Trigonal Rb2CuCrI6 from first principles

Rb2CuCrI6 was built from Rb2LiCrI6 (P-3m1; itself a constructed crystal) by replacing Li by Cu.

Method
The geometry is from HSE06 (VASP, 520 eV cutoff) under symmetry constraints. Values from r2SCAN (VASP), the machine-learned potential SevenNet-l3i5 and PBEsol (VASP) follow a separate relaxation.

Computing times, on virtual CPUs of a shared Intel Xeon server
Method | k-points | One run
HSE06 (VASP) | 2×2×2 | not given
PBEsol (VASP) | 4×4×4 | not given
r2SCAN (VASP) | 4×4×4 | not given
r2SCAN0 (VASP) | 2×2×2 | not given
SevenNet-l3i5 | n/a | under 1 s on 1 CPU
PBEsol+DMFT (w2dynamics) | 6×6×6 | 11 min on 8 CPUs
One run is the wall time to compute the 10-atom cell from scratch, at fixed geometry with those k-points, plus any analysis of its bands, orbitals and charges, which differs between methods. Semilocal runs correct the energies, forces and stresses of HSE06 (VASP) for a coarse k-mesh, and a single run's time leaves them out. DMFT's k-points and times are for primitive cells, which can have fewer atoms, and one run covers its bands and all the iterations of its loop.

A machine-learned potential finds that this structure, once disturbed, distorts and gains at least 31 meV per atom. Spin-orbit coupling is left out of the properties listed below, though the crystal holds I. The formation energy's elemental references include the I2 molecule. The HSE06 k-mesh is coarse, which can put its gap about 0.1 eV off. The spins were started parallel, and another order may lie lower.

Structure
The crystal is trigonal (P-3m1). Its primitive cell in fractional coordinates:
a, b, c = 8.083, 8.083, 6.887 Å; α, β, γ = 90°, 90°, 120°
Cu 0 0 0
Cr 0 0 0.5
Rb 0.3333 0.6667 0.2937
Rb 0.6667 0.3333 0.7063
I 0.1589 0.8411 0.7357
I 0.8411 0.1589 0.2643
I 0.1589 0.3177 0.7357
I 0.8411 0.6823 0.2643
I 0.6823 0.8411 0.7357
I 0.3177 0.1589 0.2643

Cr has 6 I at 2.75 Å; Cu has 6 I at 2.87 Å.

Properties
Property | HSE06 | r2SCAN | SevenNet-l3i5 | PBEsol
Band gap (eV) | 1.38 | 0.31 | n/a | 0.35
Formation energy (eV/atom) | −1.033 | −1.090 | −0.879 | −0.920
Spin moment per atom (μB) | 0.30 | 0.30 | n/a | 0.30
Volume per atom (Å³) | 38.97 | 37.66 | 39.03 | 35.31

In HSE06 the conduction edge is mainly Cr d and I p. Dynamical mean-field theory (PBEsol+DMFT in w2dynamics; U = 5.7 eV and J = 0.7 eV on Cr d; a static U of 3 eV on I p) describes the paramagnet at 600 K. Such results depend on U and J, and a gap is typically 0.6 eV off. The paramagnet is an insulator, whose states are 1% Cr d just below the gap and 47% just above. It has a gap of about 0.5 eV and unscreened d moments of up to 3.4 μB.

Stability
At 0 K, SevenNet-l3i5 finds a vibration that is very soft or unstable.